Relaxed surfaces of BiNa2Ni2V3O12 (I41/acd)

Miller indices refer to the conventional cell with roughly a = 12.3 Å, c = 12.5 Å. A slab's termination, or an adsorbate's site, needn't be the most stable one. Unless it was free, the lattice is the bulk crystal's, which may come from another functional.

A (110) slab (8 Bi, 16 Na, 16 Ni, 96 O and 24 V atoms), relaxed in r2SCAN+U:
160
Lattice="10.739 0 0 -3.3845 10.1917 0 0 0 32.5749" pbc="T T F"
O 7.335 3.375 7.108
O 4.768 2.132 7.793
O 6.087 5.599 7.817
Ni 7.995 4.947 7.928
Ni 5.338 0.177 8.023
O 5.906 8.441 8.139
O 2.635 8.552 8.133
O 7.045 0.953 8.269
V 6.374 2.593 8.252
O 9.813 1.582 8.408
O 8.304 6.817 8.565
V 6.56 6.945 8.692
Na 2.569 1.758 8.816
Na -0.78 8.373 8.925
O -1.357 4.265 9.185
O 3.107 6.027 9.271
Bi 5.203 10.023 9.431
O 0.691 10.138 9.424
O 1.164 0.006 9.479
V 2.749 7.66 9.562
V -0.866 2.667 9.655
O 6.512 3.296 9.808
Bi 1.01 5.192 10.035
O 0.834 2.897 10.142
O 1.112 7.481 10.219
O 6.14 6.623 10.323
Na 4.736 4.657 10.505
O 3.889 8.371 10.662
O 8.895 1.961 10.873
Na 8.283 6.042 10.918
V 4.436 0.658 10.958
O 3.538 2.092 10.999
V -2.454 9.635 11.007
O -1.535 8.215 11.139
O 6.088 0.939 11.184
O 6.578 9.31 11.229
Ni 7.144 2.563 11.741
O 2.301 4.654 11.72
O -0.297 5.68 11.801
Ni 1.823 2.608 11.938
Ni 5.524 7.705 11.89
Ni 0.185 7.735 12.026
O 1.345 0.644 12.227
O 0.614 9.734 12.244
O 8.18 4.249 12.588
O 4.531 6.061 12.662
O 5.496 3.281 12.806
O 0.055 3.099 12.87
O 7.252 7.057 12.914
O 1.976 7.245 12.866
Na 9.754 0.735 13.027
V -0.875 4.488 12.995
V 2.849 5.814 12.976
Na 2.945 9.634 13.026
O 7.606 1.623 13.603
O 5.068 8.742 13.601
O 2.853 2.483 13.709
O -0.845 7.85 13.803
V 4.529 2.633 14.076
Bi 6.384 5.145 14.09
Bi 2.671 0.091 14.161
V -2.522 7.703 14.177
O 4.898 1.018 14.52
O 2.568 5.229 14.53
O -2.922 9.331 14.54
O -0.645 5.06 14.56
V 8.05 2.011 15.184
Na 0.889 3.262 15.172
Na 1.099 7.085 15.181
V 4.649 8.331 15.189
O 9.679 1.581 15.329
O 4.847 3.762 15.339
O 3.023 8.768 15.344
O 7.863 6.566 15.422
O 7.779 3.725 15.492
O 4.925 6.62 15.484
O 1.724 1.194 16.172
O 0.241 9.163 16.186
Ni -0.012 0.083 16.29
Ni 5.358 0.084 16.285
Ni -1.701 5.162 16.315
Ni 3.669 5.162 16.26
O 7.094 1.194 16.402
O 5.61 9.163 16.388
O 2.409 3.725 17.082
O -0.445 6.62 17.091
O 4.309 1.581 17.245
O -0.522 3.762 17.235
O 2.493 6.566 17.152
O -2.347 8.768 17.231
V 2.681 2.011 17.391
Na 6.259 3.262 17.403
Na 6.467 7.085 17.394
V -0.721 8.331 17.386
O 4.724 5.06 18.014
O 7.938 5.229 18.045
O 2.448 9.331 18.034
O 10.268 1.018 18.054
Bi 8.041 0.091 18.414
V 2.847 7.703 18.398
V -0.841 2.633 18.499
Bi 1.014 5.145 18.485
O 4.525 7.851 18.771
O 8.222 2.483 18.865
O 2.236 1.623 18.972
O -0.301 8.742 18.973
Na 4.384 0.735 19.548
Na -2.424 9.633 19.55
V 4.494 4.488 19.579
V 8.218 5.814 19.598
O 5.425 3.099 19.705
O 1.883 7.057 19.661
O 7.345 7.245 19.708
O 0.127 3.281 19.769
O -0.839 6.061 19.912
O 2.811 4.249 19.986
O 6.715 0.645 20.347
O 5.984 9.734 20.331
Ni 5.555 7.735 20.549
Ni 7.192 2.608 20.636
Ni 0.155 7.705 20.684
Ni 1.774 2.564 20.834
O 5.072 5.679 20.773
O 7.671 4.654 20.854
O 1.208 9.311 21.346
O 0.718 0.939 21.391
O 3.835 8.215 21.435
V 9.806 0.658 21.617
O 8.907 2.092 21.575
V 2.915 9.635 21.567
O 3.525 1.962 21.701
Na 2.913 6.042 21.657
O -1.481 8.37 21.91
Na -0.633 4.657 22.071
O 0.771 6.624 22.251
O 6.203 2.897 22.433
O 6.481 7.481 22.356
Bi 6.38 5.192 22.54
O 1.142 3.296 22.767
V 4.503 2.667 22.92
V 8.119 7.66 23.012
O 6.534 0.007 23.095
Bi -0.168 10.023 23.144
O 6.06 10.138 23.151
O 8.476 6.027 23.304
O 4.013 4.265 23.391
Na 4.59 8.373 23.65
Na 7.939 1.759 23.759
V 1.191 6.946 23.882
O 2.936 6.817 24.009
O 4.443 1.581 24.166
O 1.676 0.955 24.308
V 1.004 2.594 24.323
O 0.538 8.442 24.435
O -2.733 8.553 24.44
Ni -0.031 0.177 24.551
Ni 2.626 4.948 24.647
O -0.602 2.132 24.782
O 0.718 5.601 24.757
O 1.965 3.376 25.467

A (101) slab (8 Bi, 16 Na, 16 Ni, 96 O and 24 V atoms, net moment 1.2 μB), relaxed in r2SCAN+U with the first 102 atoms held:
160
Lattice="10.739 0 0 3.6772 10.0898 0 0 0 34.2972" pbc="T T F"
O 4.549 0.859 11.699
O 7.495 0.97 11.808
O 7.645 3.886 11.767
O 4.493 3.834 11.857
Na 0.619 0.433 11.984
Bi 11.439 4.248 12.039
O 9.607 5.915 11.979
O 6.242 8.865 11.972
V 7.908 9.293 12.039
V 7.899 5.528 12.074
O 2.125 2.297 12.585
O 9.919 2.446 12.628
O 10.991 8.381 12.706
O 4.724 6.547 12.755
Na 5.988 2.407 13.139
V 4.24 4.905 13.139
Na 13.196 7.451 13.139
V 11.448 9.95 13.139
O 2.531 5.012 13.522
O 8.283 8.817 13.65
O 13.078 9.842 13.571
O 7.414 5.999 13.693
V 2.401 1.68 14.204
V 9.6 2.961 14.238
Bi 6.069 8.006 14.238
O 1.453 0.207 14.298
O 10.572 4.379 14.305
Na 9.681 6.776 14.293
O 5.16 4.3 14.42
O 6.822 0.499 14.469
O 4.031 1.356 14.51
O 7.935 3.229 14.578
O 3.856 7.89 15.234
Ni 6.915 4.84 15.338
Ni 12.285 4.84 15.338
O 11.886 6.854 15.316
Ni 8.754 9.885 15.338
Ni 14.123 9.885 15.338
O 9.975 1.79 15.442
O 1.945 2.826 15.359
O 5.896 6.451 16.097
O 9.8 8.324 16.165
O 7.008 9.181 16.206
O 8.671 5.38 16.255
Bi 7.761 1.674 16.437
Na 4.15 2.904 16.382
O 3.259 5.301 16.37
V 4.231 6.719 16.437
O 12.378 9.473 16.377
V 11.43 8 16.472
O 5.548 0.863 17.026
O 6.416 3.681 16.983
O 4.43 9.928 17.104
O 11.3 4.668 17.154
Na 11.373 2.229 17.537
V 9.591 4.775 17.537
Na 7.842 7.273 17.537
V 6.06 9.82 17.537
O 9.107 3.133 17.92
O 2.839 1.298 17.969
O 3.912 7.234 18.048
O 11.706 7.383 18.091
V 5.923 0.387 18.636
V 5.932 4.152 18.602
Bi 2.392 5.432 18.636
O 7.588 0.815 18.703
O 4.223 3.765 18.697
Na 13.212 9.247 18.692
O 9.338 5.846 18.819
O 6.185 5.794 18.908
O 6.336 8.71 18.867
O 9.281 8.821 18.976
O 1.525 3.392 19.632
O 10.363 1.202 19.714
Ni 3.238 2.266 19.736
Ni 8.608 2.266 19.736
Ni 5.077 7.311 19.736
Ni 10.446 7.311 19.736
O 4.951 1.141 19.84
O 6.852 3.331 19.757
O 11.611 5.802 20.496
O 3.817 5.912 20.605
O 3.968 8.828 20.564
O 11.555 8.776 20.653
O 2.253 0.768 20.775
O 9.627 3.718 20.768
V 11.292 4.145 20.835
Na 7.681 5.376 20.78
Bi 7.761 9.19 20.835
V 0.544 0.381 20.87
O 9.187 7.239 21.381
O 6.242 7.388 21.424
O 3.637 3.234 21.502
O 8.109 1.4 21.552
Na 5.842 2.304 21.935
V 4.093 4.803 21.935
Na 13.05 7.349 21.935
V 11.301 9.848 21.935
O 9.593 9.954 22.318
O 11.667 3.67 22.446
O 5.723 4.694 22.368
O 10.799 0.851 22.489
O 1.961 0.427 7.373
O 10.316 4.062 7.545
Bi 4.306 7.269 7.813
O 2.325 5.991 8.1
O 13.805 8.872 8.177
Na 11.454 2.314 8.516
O 8.089 9.936 8.557
O 7.883 4.695 8.722
V 6.367 10.013 8.729
V 9.574 4.708 8.856
Na 8.002 7.246 9.036
O 5.791 8.285 9.055
O 10.068 6.332 9.196
V 2.624 5.494 9.66
O 4.339 6.106 9.692
V 13.2 9.341 9.747
O 11.504 8.893 9.836
Bi 6.164 0.3 9.927
O 9.628 0.919 9.93
O 2.484 3.814 9.907
O 2.262 1.023 9.969
Na 6.06 4.49 10.023
O 10.139 3.629 10.236
Ni 10.61 7.311 10.848
O 9.031 8.617 10.778
O 12.355 6.198 10.878
O 3.431 8.59 10.903
Ni 3.312 2.343 11.046
Ni 8.803 2.398 11.032
O 6.97 6.416 10.975
Ni 5.235 7.472 10.955
Na 2.405 1.763 23.008
V 9.474 6.638 23.049
Bi 9.288 2.741 23.072
V 5.911 7.916 23.106
O 6.952 9.341 23.132
O 3.152 5.492 23.163
O 12.172 9.161 23.222
O 8.535 5.187 23.257
O 11.105 6.272 23.471
O 4.297 8.355 23.482
Ni 12.322 4.762 23.932
Ni 13.891 9.792 23.916
O 4.419 1.656 24.13
O 7.306 2.835 24.06
Ni 6.647 4.787 24.1
O 9.062 7.845 24.126
Ni 8.671 9.873 24.106
O 6.392 6.76 24.175
O 9.305 1.202 24.768
O 2.348 3.364 24.908
O 5.124 4.212 25.147
Na 11.093 8.156 25.091
O 6.595 0.164 25.233
V 7.59 1.552 25.332
V 4.012 2.903 25.286
O 7.613 2.149 26.799
O 4.11 2.313 26.81

A (001) slab (8 Bi, 16 Na, 16 Ni, 96 O and 24 V atoms, net moment 0.1 μB), relaxed in r2SCAN+U with the first 84 atoms held:
160
Lattice="12.3155 0 0 0 12.3155 0 0 0 29.5936" pbc="T T F"
V 0 3.079 11.655
Bi 6.158 3.079 11.655
Bi 0 9.237 11.655
V 6.158 9.237 11.655
O 8.574 2.655 12.001
O 3.742 3.503 12.001
O 9.9 8.813 12.001
O 2.416 9.661 12.001
O 10.437 0.564 12.619
O 1.879 5.593 12.619
O 8.036 6.722 12.619
O 4.279 11.751 12.619
O 0.605 1.905 12.757
O 11.711 4.253 12.757
O 5.553 8.062 12.757
O 6.763 10.411 12.757
Ni 0 0 13.226
Ni 6.158 0 13.226
Na 3.079 1.462 13.226
V 9.237 1.588 13.226
V 3.079 4.57 13.226
Na 9.237 4.696 13.226
Ni 0 6.158 13.226
Ni 6.158 6.158 13.226
Na 3.079 7.62 13.226
V 9.237 7.746 13.226
V 3.079 10.728 13.226
Na 9.237 10.853 13.226
O 5.553 1.905 13.694
O 6.763 4.253 13.694
O 0.605 8.062 13.694
O 11.711 10.411 13.694
O 8.036 0.564 13.832
O 4.279 5.593 13.832
O 10.437 6.722 13.832
O 1.879 11.751 13.832
O 9.9 2.655 14.45
O 2.416 3.503 14.45
O 8.574 8.813 14.45
O 3.742 9.661 14.45
Bi 0 3.079 14.797
V 6.158 3.079 14.797
V 0 9.237 14.797
Bi 6.158 9.237 14.797
O 11.892 0.663 15.144
O 0.424 5.495 15.144
O 6.582 6.821 15.144
O 5.734 11.652 15.144
O 3.643 1.2 15.761
O 8.672 4.958 15.761
O 2.515 7.358 15.761
O 9.801 11.115 15.761
O 7.332 2.474 15.899
O 4.983 3.684 15.899
O 11.141 8.632 15.899
O 1.174 9.841 15.899
Na 1.617 0 16.368
V 4.667 0 16.368
Na 7.775 0 16.368
V 10.824 0 16.368
Ni 3.079 3.079 16.368
Ni 9.237 3.079 16.368
V 1.491 6.158 16.368
Na 4.541 6.158 16.368
V 7.649 6.158 16.368
Na 10.699 6.158 16.368
Ni 3.079 9.237 16.368
Ni 9.237 9.237 16.368
O 1.174 2.474 16.836
O 11.141 3.684 16.836
O 4.983 8.632 16.836
O 7.332 9.841 16.836
O 9.801 1.2 16.974
O 2.515 4.958 16.974
O 8.672 7.358 16.974
O 3.643 11.115 16.974
O 5.734 0.663 17.592
O 6.582 5.495 17.592
O 0.424 6.821 17.592
O 11.892 11.652 17.592
V 0 3.079 17.939
Bi 6.158 3.079 17.939
Bi 0 9.237 17.939
V 6.158 9.237 17.939
O 11.668 8.172 7.399
O 0.648 10.301 7.399
V 0 9.237 8.487
Bi 6.158 9.237 8.622
O 0.629 0.525 8.921
O 11.686 5.633 8.921
O 5.645 6.979 8.938
O 6.67 11.495 8.938
O 8.441 1.465 9.428
O 3.874 4.693 9.428
O 9.721 7.484 9.507
O 2.595 10.989 9.507
O 1.17 8.524 9.652
O 11.146 9.95 9.652
V 7.645 0.086 10.044
V 4.67 6.072 10.044
Na 10.918 0.1 10.065
Na 1.397 6.058 10.065
V 10.703 6.186 10.078
V 1.612 12.287 10.078
Ni 9.379 3.032 10.228
Ni 2.937 3.126 10.228
Ni 2.957 9.166 10.168
Ni 9.359 9.308 10.168
Na 7.764 6.455 10.256
O 7.396 8.843 10.275
O 4.92 9.63 10.275
Na 4.551 12.018 10.256
O 2.776 1.242 10.544
O 9.54 4.915 10.544
O 3.523 7.156 10.637
O 8.793 11.317 10.637
O 11.125 2.413 10.658
O 1.191 3.745 10.658
O 6.493 0.713 11.273
O 5.823 5.445 11.273
O 11.801 6.804 11.359
O 0.514 11.669 11.359
O 3.613 2.543 18.305
O 8.702 3.615 18.305
O 2.295 8.901 18.291
O 10.021 9.572 18.291
O 1.865 0.272 18.9
O 10.451 5.885 18.9
O 6.688 7.99 18.94
O 5.627 10.484 18.94
O 11.767 1.902 19.138
O 0.549 4.256 19.138
O 4.104 6.685 19.115
O 8.212 11.788 19.115
Ni 0.002 0.012 19.343
Ni 12.313 6.146 19.343
Ni 6.094 6.169 19.387
Na 8.874 7.759 19.434
Na 3.441 10.714 19.434
Ni 6.221 12.304 19.387
V 3.01 1.424 19.503
V 9.306 4.734 19.503
Na 9.058 1.585 19.604
Na 3.258 4.573 19.604
V 2.861 7.771 19.609
V 9.454 10.702 19.609
O 6.747 1.845 19.798
O 5.568 4.313 19.798
O 4.261 0.492 20.065
O 8.055 5.666 20.065
O 1.461 6.879 20.217
O 10.855 11.594 20.217
O 2.044 2.387 20.639
O 10.272 3.771 20.639
O 3.4 8.768 20.755
O 8.915 9.705 20.755
Bi 0 3.079 20.978
V 6.158 3.079 21.063
O 4.893 2.627 21.968
O 7.423 3.531 21.968

A (100) slab (8 Bi, 16 Na, 16 Ni, 96 O and 24 V atoms), relaxed in r2SCAN+U with the first 68 atoms held:
160
Lattice="12.3155 0 0 0 12.5682 0 0 0 27.8859" pbc="T T F"
V 1.588 0 11.663
Na 4.696 0 11.663
V 7.746 0 11.663
Na 10.853 0 11.663
Ni 3.079 3.142 11.663
Ni 9.237 3.142 11.663
Na 1.462 6.284 11.663
V 4.57 6.284 11.663
Na 7.62 6.284 11.663
V 10.728 6.284 11.663
Ni 3.079 9.426 11.663
Ni 9.237 9.426 11.663
O 11.115 2.535 12.228
O 1.2 3.749 12.228
O 7.358 8.819 12.228
O 4.958 10.033 12.228
O 2.655 1.224 12.326
O 9.661 5.06 12.326
O 3.503 7.508 12.326
O 8.813 11.344 12.326
O 6.722 0.607 12.863
O 5.593 5.677 12.863
O 11.751 6.891 12.863
O 0.564 11.962 12.863
Na 6.158 3.142 13.125
Na 0 9.426 13.125
V 0 3.142 13.251
V 6.158 9.426 13.251
O 8.632 2.674 13.568
O 3.684 3.61 13.568
O 9.841 8.958 13.568
O 2.474 9.894 13.568
O 10.411 0.468 14.137
O 1.905 5.816 14.137
O 8.062 6.752 14.137
O 4.253 12.1 14.137
O 0.663 1.918 14.318
O 11.652 4.366 14.318
O 5.495 8.202 14.318
O 6.821 10.65 14.318
Ni 0 0 14.742
Ni 6.158 0 14.742
Bi 3.079 1.571 14.742
V 9.237 1.571 14.742
V 3.079 4.713 14.742
Bi 9.237 4.713 14.742
Ni 0 6.284 14.742
Ni 6.158 6.284 14.742
Bi 3.079 7.855 14.742
V 9.237 7.855 14.742
V 3.079 10.997 14.742
Bi 9.237 10.997 14.742
O 5.495 1.918 15.166
O 6.821 4.366 15.166
O 0.663 8.202 15.166
O 11.652 10.65 15.166
O 8.062 0.468 15.347
O 4.253 5.816 15.347
O 10.411 6.752 15.347
O 1.905 12.1 15.347
O 9.841 2.674 15.916
O 2.474 3.61 15.916
O 8.632 8.958 15.916
O 3.684 9.894 15.916
V 6.158 3.142 16.233
V 0 9.426 16.233
Na 0 3.142 16.359
Na 6.158 9.426 16.359
O 3.47 2.563 7.253
O 8.845 3.721 7.253
O 2.687 8.847 7.253
O 9.628 10.005 7.253
O 1.718 0.465 7.989
O 10.597 5.819 7.989
O 4.439 6.749 7.989
O 7.876 12.103 7.989
V 2.983 1.569 8.464
V 9.332 4.715 8.464
V 3.174 7.854 8.464
V 9.141 10.999 8.464
Bi 9 1.603 8.686
Bi 3.316 4.681 8.686
Bi 9.474 7.887 8.686
Bi 2.842 10.965 8.686
Ni 6.147 0.068 8.781
Ni 6.169 6.216 8.781
Ni 0.011 6.352 8.781
Ni 12.304 12.501 8.781
O 4.248 0.448 8.941
O 8.067 5.836 8.941
O 1.91 6.733 8.941
O 10.406 12.12 8.941
O 6.877 1.939 8.98
O 5.438 4.345 8.98
O 11.596 8.223 8.98
O 0.72 10.629 8.98
O 2.489 2.77 9.677
O 9.827 3.514 9.677
O 3.669 9.054 9.677
O 8.647 9.798 9.677
V 6.158 3.142 10.064
V 0 9.426 10.064
Na 0 3.142 10.331
Na 6.158 9.426 10.331
O 0.539 0.689 10.505
O 11.777 5.595 10.505
O 5.619 6.974 10.505
O 6.697 11.879 10.505
O 8.814 1.224 10.861
O 3.502 5.06 10.861
O 9.66 7.508 10.861
O 2.656 11.344 10.861
O 4.968 2.493 11.06
O 7.348 3.791 11.06
O 1.19 8.777 11.06
O 11.126 10.075 11.06
O 11.756 0.538 16.6
O 0.56 5.746 16.6
O 6.718 6.822 16.6
O 5.598 12.03 16.6
O 3.375 1.306 16.992
O 8.941 4.979 16.992
O 2.783 7.59 16.992
O 9.532 11.263 16.992
O 7.38 2.58 17.251
O 4.936 3.704 17.251
O 11.093 8.864 17.251
O 1.222 9.988 17.251
V 4.487 0.104 17.756
Ni 9.327 3.032 17.769
Ni 2.989 3.252 17.769
V 7.828 6.18 17.756
V 1.67 6.388 17.756
Ni 9.146 9.316 17.769
Ni 3.169 9.536 17.769
V 10.645 12.464 17.756
Na 1.373 0.089 18.029
Na 10.942 6.195 18.029
Na 4.784 6.373 18.029
Na 7.531 12.479 18.029
O 9.628 1.142 18.357
O 1.291 2.552 18.392
O 11.025 3.732 18.392
O 2.688 5.142 18.357
O 8.846 7.426 18.357
O 4.867 8.836 18.392
O 7.448 10.016 18.392
O 3.47 11.426 18.357
O 5.371 0.902 18.907
O 6.944 5.382 18.907
O 0.786 7.186 18.907
O 11.529 11.666 18.907
Na 6.158 3.142 19.254
Na 0 9.426 19.254
V 0 3.142 19.43
V 6.158 9.426 19.43
O 11.822 1.965 20.513
O 0.494 4.319 20.513
O 6.652 8.249 20.513
O 5.664 10.604 20.513
